Relaxed structures: I4/mmm NbGa3(001) on P63/mmc Mg(0001)

3 cells of NbGa3(001) on 5 of Mg(0001), with [110] along [1-100]; the film is strained by +1.8% and −2.0% in the plane and +0.1% along its normal. The learned potential PET-MAD placed the film on the substrate, for up to three pairs of terminations. DFT then relaxed up to 6 Å on each side of the interface, with the rest of the substrate held and the rest of the film rigid, and the same atoms of each slab alone.

The interface (27 Ga, 25 Mg and 9 Nb atoms), relaxed in r2SCAN+rVV10:
61
Lattice="0 5.4417 0 -7.8544 -2.7208 0 0 0 38.4" pbc="T T F"
Mg -6.283 -1.814 7.297
Mg -4.713 0.907 7.297
Mg -1.571 0.907 7.297
Mg -3.142 3.628 7.297
Mg 0 3.628 7.297
Mg -7.853 -0.908 9.913
Mg -4.711 -0.908 9.913
Mg -6.282 1.813 9.913
Mg -3.14 1.813 9.913
Mg -1.57 4.534 9.913
Mg -6.284 -1.814 12.51
Mg -4.713 0.907 12.51
Mg -1.571 0.907 12.51
Mg -3.142 3.628 12.51
Mg 0 3.628 12.51
Mg -4.767 -0.895 15.113
Mg -6.276 1.799 15.071
Mg -3.152 1.817 15.103
Mg -0.041 1.804 15.072
Mg -1.544 4.556 15.106
Mg -3.15 3.649 17.611
Mg -6.42 -1.95 17.664
Mg -7.696 0.771 17.666
Mg -4.632 0.89 17.725
Mg -1.645 0.892 17.728
Ga -5.747 -0.542 19.915
Ga -3.137 2.202 19.917
Ga -0.526 4.904 19.917
Nb -3.136 -0.491 20.264
Nb -5.763 2.16 20.25
Nb -0.512 2.167 20.254
Ga -7.061 -1.911 22.336
Ga -7.068 0.811 22.335
Ga -4.448 0.833 22.345
Ga -1.826 0.833 22.341
Ga -4.445 3.553 22.331
Ga -1.83 3.554 22.334
Ga -3.137 -0.537 24.52
Ga -5.756 2.187 24.519
Ga -0.519 2.186 24.518
Nb -5.755 -0.534 24.56
Nb -3.138 2.185 24.561
Nb -0.519 4.906 24.559
Ga -7.064 -1.895 26.752
Ga -7.065 0.825 26.753
Ga -4.446 0.826 26.752
Ga -1.829 0.825 26.753
Ga -4.447 3.546 26.753
Ga -1.828 3.547 26.752
Nb -3.138 -0.536 28.855
Nb -5.756 2.185 28.855
Nb -0.52 2.185 28.855
Ga -5.757 -0.535 29.027
Ga -3.139 2.186 29.027
Ga -0.521 4.907 29.027
Ga -7.068 -1.891 31.191
Ga -7.066 0.823 31.184
Ga -4.45 0.83 31.191
Ga -1.83 0.823 31.184
Ga -4.448 3.544 31.184
Ga -1.832 3.551 31.191

The strained slab of I4/mmm NbGa3(001) alone (27 Ga and 9 Nb atoms), relaxed in r2SCAN+rVV10:
36
Lattice="0 5.4417 0 -7.8544 -2.7208 0 0 0 25.6" pbc="T T F"
Ga -5.758 -0.539 7.158
Ga -3.141 2.181 7.158
Ga -0.522 4.902 7.157
Nb -3.139 -0.54 7.641
Nb -5.759 2.182 7.641
Nb -0.522 2.182 7.642
Ga -7.066 -1.898 9.697
Ga -7.067 0.822 9.688
Ga -4.449 0.822 9.697
Ga -1.83 0.822 9.688
Ga -4.449 3.542 9.687
Ga -1.831 3.543 9.698
Ga -3.141 -0.539 11.851
Ga -5.759 2.182 11.851
Ga -0.523 2.182 11.851
Nb -0.523 4.903 11.95
Nb -5.759 -0.539 11.95
Nb -3.141 2.182 11.95
Ga -7.067 -1.898 14.124
Ga -7.068 0.822 14.125
Ga -4.449 0.823 14.124
Ga -1.832 0.822 14.125
Ga -4.45 3.543 14.125
Ga -1.831 3.544 14.124
Nb -3.142 -0.54 16.227
Nb -5.76 2.181 16.227
Nb -0.523 2.181 16.227
Ga -5.76 -0.539 16.399
Ga -3.142 2.182 16.399
Ga -0.524 4.903 16.399
Ga -7.071 -1.894 18.562
Ga -7.069 0.82 18.556
Ga -4.453 0.826 18.562
Ga -1.833 0.82 18.556
Ga -4.451 3.54 18.556
Ga -1.835 3.547 18.562

The interface (27 Ga, 25 Mg and 9 Nb atoms), relaxed in r2SCAN+rVV10:
61
Lattice="0 5.4417 0 -7.8544 -2.7208 0 0 0 38.4" pbc="T T F"
Mg -6.283 -1.814 7.263
Mg -4.713 0.907 7.263
Mg -1.571 0.907 7.263
Mg -3.142 3.628 7.263
Mg 0 3.628 7.263
Mg -7.853 -0.908 9.88
Mg -4.711 -0.908 9.88
Mg -6.282 1.813 9.88
Mg -3.14 1.813 9.88
Mg -1.57 4.534 9.88
Mg -6.284 -1.814 12.477
Mg -4.713 0.907 12.477
Mg -1.571 0.907 12.477
Mg -3.142 3.628 12.477
Mg 0 3.628 12.477
Mg -4.734 -0.926 15.036
Mg -6.303 1.809 15.022
Mg -3.123 1.819 15.041
Mg -0.009 1.788 15.028
Mg -1.612 4.54 15.039
Mg -4.695 0.897 17.489
Mg -0.026 3.627 17.495
Mg -6.279 -1.834 17.66
Mg -1.487 0.903 17.668
Mg -3.228 3.615 17.678
Ga -7.582 -0.449 19.911
Ga -4.941 -0.448 19.914
Ga -7.585 2.268 19.916
Ga -4.938 2.27 19.908
Ga -2.337 -0.452 19.98
Ga -2.331 2.271 19.977
Nb -6.262 -1.809 22.054
Ga -6.261 0.912 22.085
Nb -3.646 0.917 22.097
Ga -1.025 0.912 22.123
Ga -3.644 3.635 22.122
Nb -1.022 3.633 22.097
Ga -2.333 -0.45 24.307
Ga -7.568 -0.448 24.301
Ga -4.955 -0.449 24.297
Ga -7.568 2.27 24.297
Ga -4.953 2.268 24.302
Ga -2.334 2.271 24.304
Nb -6.261 0.912 26.435
Nb -1.025 0.912 26.435
Nb -3.643 3.632 26.435
Ga -6.261 -1.809 26.571
Ga -3.643 0.912 26.571
Ga -1.025 3.633 26.571
Ga -7.568 -0.447 28.683
Ga -4.949 -0.449 28.685
Ga -2.331 -0.447 28.683
Ga -7.568 2.272 28.685
Ga -4.949 2.273 28.683
Ga -2.331 2.272 28.685
Nb -6.26 -1.81 30.723
Nb -3.642 0.911 30.723
Nb -1.024 3.631 30.723
Ga -6.257 0.904 31.228
Ga -1.021 0.904 31.228
Ga -3.639 3.625 31.228

The strained slab of I4/mmm NbGa3(001) alone (27 Ga and 9 Nb atoms), relaxed in r2SCAN+rVV10:
36
Lattice="0 5.4417 0 -7.8544 -2.7208 0 0 0 25.6" pbc="T T F"
Ga -4.952 2.253 7.142
Ga -7.573 -0.471 7.209
Ga -4.952 -0.468 7.152
Ga -2.329 -0.468 7.202
Ga -7.572 2.25 7.181
Ga -2.329 2.251 7.176
Ga -6.258 0.895 9.316
Ga -1.025 0.89 9.344
Ga -3.645 3.607 9.311
Nb -6.261 -1.828 9.462
Nb -3.642 0.888 9.46
Nb -1.024 3.611 9.472
Ga -7.569 -0.469 11.633
Ga -4.951 -0.47 11.627
Ga -2.334 -0.471 11.633
Ga -7.569 2.25 11.631
Ga -4.951 2.252 11.63
Ga -2.334 2.252 11.631
Nb -6.261 0.89 13.787
Nb -1.024 0.89 13.787
Nb -3.643 3.611 13.787
Ga -6.261 -1.83 13.923
Ga -3.643 0.891 13.923
Ga -1.025 3.612 13.923
Ga -7.567 -0.469 16.035
Ga -4.949 -0.47 16.037
Ga -2.331 -0.469 16.035
Ga -7.567 2.251 16.037
Ga -4.949 2.252 16.035
Ga -2.331 2.251 16.037
Nb -6.259 -1.832 18.075
Nb -3.641 0.889 18.075
Nb -1.023 3.61 18.075
Ga -6.257 0.883 18.58
Ga -1.02 0.883 18.58
Ga -3.639 3.604 18.58
